Relaxed structures from a DFT study of HBr adsorbed on Si-terminated tetragonal WSi2(112)

They can include metastable forms and reference structures, such as a clean host or a free molecule. Learned potentials proposed many of the starting structures, and made any amorphous part.

A slab (BrHSi60W24), relaxed in rev-vdW-DF2 with the first 48 atoms held:
86
Lattice="12.8777 0 0 -3.2607 9.6582 0 0 0 25" pbc="T T F"
Si 3.079 3.092 6
Si 9.518 3.092 6
Si -0.154 6.311 6
Si 6.285 6.311 6
Si 3.051 9.531 6
Si 9.49 9.531 6
Si 5.51 2.3 6.67
Si 11.949 2.3 6.67
Si 2.276 5.519 6.67
Si 8.715 5.519 6.67
Si -0.957 8.739 6.67
Si 5.482 8.739 6.67
W 1.479 1.485 7.322
W 7.918 1.485 7.322
W 4.685 4.705 7.322
W 11.124 4.705 7.322
W 1.451 7.924 7.322
W 7.89 7.924 7.322
Si 3.887 0.671 7.973
Si 10.326 0.671 7.973
Si 0.654 3.89 7.973
Si 7.093 3.89 7.973
Si 3.86 7.109 7.973
Si 10.299 7.109 7.973
Si 3.085 3.098 8.643
Si 9.524 3.098 8.643
Si -0.148 6.317 8.643
Si 6.29 6.317 8.643
Si 3.057 9.537 8.643
Si 9.496 9.537 8.643
W 5.493 2.283 9.294
W 11.932 2.283 9.294
W 2.26 5.503 9.294
W 8.699 5.503 9.294
W -0.973 8.722 9.294
W 5.465 8.722 9.294
Si 1.462 1.468 9.946
Si 7.901 1.468 9.946
Si 4.668 4.688 9.946
Si 11.107 4.688 9.946
Si 1.435 7.907 9.946
Si 7.874 7.907 9.946
Si 3.893 0.676 10.616
Si 10.332 0.676 10.616
Si 0.66 3.896 10.616
Si 7.099 3.896 10.616
Si 3.866 7.115 10.616
Si 10.304 7.115 10.616
W 3.077 3.09 11.27
W 9.516 3.09 11.27
W -0.157 6.309 11.271
W 6.283 6.31 11.269
W 3.049 9.528 11.268
W 9.49 9.529 11.27
Si 5.504 2.3 11.879
Si 11.944 2.297 11.881
Si 2.271 5.518 11.88
Si 8.71 5.519 11.881
Si -0.962 8.739 11.881
Si 5.477 8.738 11.887
Si 1.465 1.457 12.766
Si 7.906 1.454 12.764
Si 4.67 4.674 12.764
Si 11.109 4.674 12.759
Si 1.437 7.894 12.763
Si 7.875 7.895 12.766
W 3.919 0.704 13.178
W 10.357 0.703 13.171
W 0.683 3.923 13.178
W 7.123 3.925 13.175
W 3.89 7.142 13.178
W 10.328 7.141 13.178
Si 9.524 3.049 13.89
Si 3.087 3.051 13.887
Si -0.147 6.27 13.887
Si 6.293 6.269 13.883
Si 3.064 9.487 13.884
Si 9.5 9.494 13.886
Si -0.753 2.229 14.387
Si 5.722 2.209 14.381
Si 2.471 5.437 14.384
Si 8.917 5.428 14.386
Si 5.688 8.637 14.403
Si -0.759 8.655 14.385
H 8.895 0.602 16.192
Br 8.481 1.556 17.234

A slab (BrHSi60W24), relaxed in rev-vdW-DF2 with the first 48 atoms held:
86
Lattice="12.8777 0 0 -3.2607 9.6582 0 0 0 25" pbc="T T F"
Si 3.079 3.092 6
Si 9.518 3.092 6
Si -0.154 6.311 6
Si 6.285 6.311 6
Si 3.051 9.531 6
Si 9.49 9.531 6
Si 5.51 2.3 6.67
Si 11.949 2.3 6.67
Si 2.276 5.519 6.67
Si 8.715 5.519 6.67
Si -0.957 8.739 6.67
Si 5.482 8.739 6.67
W 1.479 1.485 7.322
W 7.918 1.485 7.322
W 4.685 4.705 7.322
W 11.124 4.705 7.322
W 1.451 7.924 7.322
W 7.89 7.924 7.322
Si 3.887 0.671 7.973
Si 10.326 0.671 7.973
Si 0.654 3.89 7.973
Si 7.093 3.89 7.973
Si 3.86 7.109 7.973
Si 10.299 7.109 7.973
Si 3.085 3.098 8.643
Si 9.524 3.098 8.643
Si -0.148 6.317 8.643
Si 6.29 6.317 8.643
Si 3.057 9.537 8.643
Si 9.496 9.537 8.643
W 5.493 2.283 9.294
W 11.932 2.283 9.294
W 2.26 5.503 9.294
W 8.699 5.503 9.294
W -0.973 8.722 9.294
W 5.465 8.722 9.294
Si 1.462 1.468 9.946
Si 7.901 1.468 9.946
Si 4.668 4.688 9.946
Si 11.107 4.688 9.946
Si 1.435 7.907 9.946
Si 7.874 7.907 9.946
Si 3.893 0.676 10.616
Si 10.332 0.676 10.616
Si 0.66 3.896 10.616
Si 7.099 3.896 10.616
Si 3.866 7.115 10.616
Si 10.304 7.115 10.616
W 3.077 3.089 11.269
W 9.517 3.09 11.27
W -0.156 6.309 11.27
W 6.283 6.309 11.27
W 3.05 9.53 11.27
W 9.488 9.528 11.271
Si 5.504 2.3 11.886
Si 11.943 2.3 11.881
Si 2.271 5.519 11.879
Si 8.711 5.517 11.881
Si -0.962 8.738 11.88
Si 5.477 8.738 11.881
Si 1.465 1.455 12.763
Si 7.903 1.456 12.764
Si 4.673 4.673 12.763
Si 11.109 4.676 12.766
Si 1.437 7.893 12.763
Si 7.876 7.894 12.759
W 3.917 0.703 13.178
W 10.356 0.702 13.178
W 0.686 3.923 13.177
W 7.124 3.923 13.172
W 3.891 7.144 13.175
W 10.328 7.143 13.178
Si 3.091 3.047 13.884
Si 9.527 3.055 13.886
Si -0.146 6.269 13.887
Si 6.292 6.268 13.89
Si 3.061 9.486 13.884
Si 9.498 9.49 13.887
Si -0.73 2.216 14.385
Si 5.721 2.193 14.398
Si 2.492 5.426 14.381
Si 8.895 5.446 14.387
Si 5.687 8.646 14.386
Si -0.761 8.655 14.384
H 5.678 3.85 16.172
Br 5.261 4.787 17.226

A slab (BrHSi60W24), relaxed in rev-vdW-DF2 with the first 48 atoms held:
86
Lattice="12.8777 0 0 -3.2607 9.6582 0 0 0 25" pbc="T T F"
Si 3.079 3.092 6
Si 9.518 3.092 6
Si -0.154 6.311 6
Si 6.285 6.311 6
Si 3.051 9.531 6
Si 9.49 9.531 6
Si 5.51 2.3 6.67
Si 11.949 2.3 6.67
Si 2.276 5.519 6.67
Si 8.715 5.519 6.67
Si -0.957 8.739 6.67
Si 5.482 8.739 6.67
W 1.479 1.485 7.322
W 7.918 1.485 7.322
W 4.685 4.705 7.322
W 11.124 4.705 7.322
W 1.451 7.924 7.322
W 7.89 7.924 7.322
Si 3.887 0.671 7.973
Si 10.326 0.671 7.973
Si 0.654 3.89 7.973
Si 7.093 3.89 7.973
Si 3.86 7.109 7.973
Si 10.299 7.109 7.973
Si 3.085 3.098 8.643
Si 9.524 3.098 8.643
Si -0.148 6.317 8.643
Si 6.29 6.317 8.643
Si 3.057 9.537 8.643
Si 9.496 9.537 8.643
W 5.493 2.283 9.294
W 11.932 2.283 9.294
W 2.26 5.503 9.294
W 8.699 5.503 9.294
W -0.973 8.722 9.294
W 5.465 8.722 9.294
Si 1.462 1.468 9.946
Si 7.901 1.468 9.946
Si 4.668 4.688 9.946
Si 11.107 4.688 9.946
Si 1.435 7.907 9.946
Si 7.874 7.907 9.946
Si 3.893 0.676 10.616
Si 10.332 0.676 10.616
Si 0.66 3.896 10.616
Si 7.099 3.896 10.616
Si 3.866 7.115 10.616
Si 10.304 7.115 10.616
W 3.077 3.09 11.271
W 9.516 3.091 11.269
W -0.155 6.31 11.27
W 6.283 6.308 11.268
W 3.049 9.529 11.27
W 9.489 9.528 11.27
Si 5.505 2.299 11.88
Si 11.943 2.3 11.881
Si 2.271 5.519 11.881
Si 8.71 5.519 11.886
Si -0.961 8.736 11.881
Si 5.477 8.739 11.879
Si 1.465 1.455 12.759
Si 7.903 1.455 12.764
Si 4.671 4.675 12.763
Si 11.108 4.676 12.766
Si 1.437 7.895 12.766
Si 7.879 7.893 12.764
W 3.916 0.704 13.178
W 10.357 0.706 13.174
W 0.684 3.922 13.178
W 7.123 3.923 13.178
W 3.891 7.143 13.177
W 10.329 7.142 13.171
Si 9.527 3.049 13.884
Si 3.087 3.051 13.887
Si -0.145 6.275 13.886
Si 6.297 6.268 13.884
Si 3.06 9.49 13.887
Si 9.497 9.488 13.89
Si -0.727 2.209 14.386
Si 5.704 2.218 14.384
Si 2.474 5.436 14.385
Si 8.923 5.417 14.401
Si 5.695 8.648 14.381
Si -0.78 8.668 14.387
H 8.877 7.058 16.182
Br 8.467 8.01 17.226

A slab (BrHSi60W24), relaxed in rev-vdW-DF2 with the first 48 atoms held:
86
Lattice="12.8777 0 0 -3.2607 9.6582 0 0 0 25" pbc="T T F"
Si 3.079 3.092 6
Si 9.518 3.092 6
Si -0.154 6.311 6
Si 6.285 6.311 6
Si 3.051 9.531 6
Si 9.49 9.531 6
Si 5.51 2.3 6.67
Si 11.949 2.3 6.67
Si 2.276 5.519 6.67
Si 8.715 5.519 6.67
Si -0.957 8.739 6.67
Si 5.482 8.739 6.67
W 1.479 1.485 7.322
W 7.918 1.485 7.322
W 4.685 4.705 7.322
W 11.124 4.705 7.322
W 1.451 7.924 7.322
W 7.89 7.924 7.322
Si 3.887 0.671 7.973
Si 10.326 0.671 7.973
Si 0.654 3.89 7.973
Si 7.093 3.89 7.973
Si 3.86 7.109 7.973
Si 10.299 7.109 7.973
Si 3.085 3.098 8.643
Si 9.524 3.098 8.643
Si -0.148 6.317 8.643
Si 6.29 6.317 8.643
Si 3.057 9.537 8.643
Si 9.496 9.537 8.643
W 5.493 2.283 9.294
W 11.932 2.283 9.294
W 2.26 5.503 9.294
W 8.699 5.503 9.294
W -0.973 8.722 9.294
W 5.465 8.722 9.294
Si 1.462 1.468 9.946
Si 7.901 1.468 9.946
Si 4.668 4.688 9.946
Si 11.107 4.688 9.946
Si 1.435 7.907 9.946
Si 7.874 7.907 9.946
Si 3.893 0.676 10.616
Si 10.332 0.676 10.616
Si 0.66 3.896 10.616
Si 7.099 3.896 10.616
Si 3.866 7.115 10.616
Si 10.304 7.115 10.616
W 3.077 3.091 11.269
W 9.516 3.09 11.27
W -0.157 6.309 11.267
W 6.284 6.309 11.269
W 3.05 9.529 11.269
W 9.489 9.529 11.27
Si 5.503 2.3 11.881
Si 11.945 2.298 11.881
Si 2.271 5.519 11.879
Si 8.71 5.519 11.88
Si -0.959 8.736 11.888
Si 5.478 8.737 11.88
Si 1.464 1.458 12.767
Si 7.902 1.457 12.759
Si 4.669 4.676 12.769
Si 11.109 4.678 12.766
Si 1.432 7.899 12.773
Si 7.875 7.896 12.768
W 3.917 0.703 13.17
W 10.355 0.703 13.178
W 0.683 3.924 13.176
W 7.123 3.922 13.178
W 3.89 7.141 13.173
W 10.329 7.142 13.178
Si 3.088 3.059 13.886
Si 9.524 3.058 13.884
Si -0.146 6.286 13.882
Si 6.292 6.278 13.885
Si 3.057 9.49 13.891
Si 9.499 9.5 13.883
Si 5.694 2.219 14.385
Si 12.11 2.246 14.388
Si 2.441 5.464 14.386
Si 8.891 5.454 14.386
Si -0.81 8.688 14.411
Si 5.645 8.677 14.388
H 0.706 8.851 16.232
Br 1.731 8.617 17.267
